Relaxed structures from a DFT study of these cases:
- solid Al(C7H13N2)(Me)2 (C7H13N2 has SMILES CN=C(C)C=C(C)[N-]C); molecular crystal, 2 formula units per primitive cell
- gaseous Al(C7H13N2)(Me)2 (C7H13N2 has SMILES CN=C(C)C=C(C)[N-]C); 2 formula units per primitive cell

They can include metastable forms, forms that only their symmetry keeps from distorting, and reference structures, such as a clean host or a free molecule. Many lattices were held, and may come from another functional.

The crystal (AlC9H19N2), relaxed in rev-vdW-DF2 with the lattice free:
{"group": "Pmmn", "origin": 2, "cell": {"a": 7.383, "b": 9.112, "c": 7.988}, "sites": [["Al", "2a", 0.25, 0.25, 0.7008], ["C", "2a", 0.25, 0.25, 0.1061], ["C", "4e", 0.25, 0.1113, 0.028], ["C", "4e", 0.25, 0.5221, 0.1391], ["C", "4e", 0.25, 0.5548, 0.7925], ["C", "4f", 0.0285, 0.25, 0.5604], ["H", "2a", 0.25, 0.25, 0.2426], ["H", "4e", 0.25, 0.0089, 0.2719], ["H", "4e", 0.25, 0.5492, 0.6549], ["H", "4f", 0.1005, 0.75, 0.3702], ["H", "8g", 0.0255, 0.1531, 0.4769], ["H", "8g", 0.1287, 0.6177, 0.8306], ["H", "8g", 0.1299, 0.5913, 0.1153], ["N", "4e", 0.25, 0.094, 0.8616]]}

A free molecule (1 Al, 9 C, 19 H and 2 N atoms), relaxed in rev-vdW-DF2:
31
pbc="F F F"
H 2.803 -0.737 0.893
H 3.108 -2.35 -0.573
H 2.327 -2.117 -2.159
H 1.655 -3.285 -1.014
H 2.945 0.758 2.502
H 2.096 2.298 2.209
H 1.424 1.13 3.354
H 0.224 -1.729 -3.012
H -1.43 -1.526 -2.396
H -0.455 -2.909 -1.855
H -0.025 3.035 1.702
H -1.631 2.331 1.42
H -0.704 1.855 2.859
H -0.572 2.112 -2.165
H -2.058 1.269 -2.645
H -2.123 2.521 -1.406
H -2.533 -1.295 1.175
H -3.402 -1.067 -0.355
H -3.467 0.185 0.884
C 1.797 -0.473 0.573
C 1.27 -1.219 -0.498
C 1.176 0.576 1.278
N 0.052 -1.013 -1.003
N -0.054 1.014 1.003
C 2.142 -2.299 -1.088
C 1.958 1.221 2.394
C -0.413 -1.838 -2.117
C -0.619 2.109 1.788
C -1.511 1.679 -1.777
C -2.792 -0.547 0.406
Al -1.189 0.313 -0.379
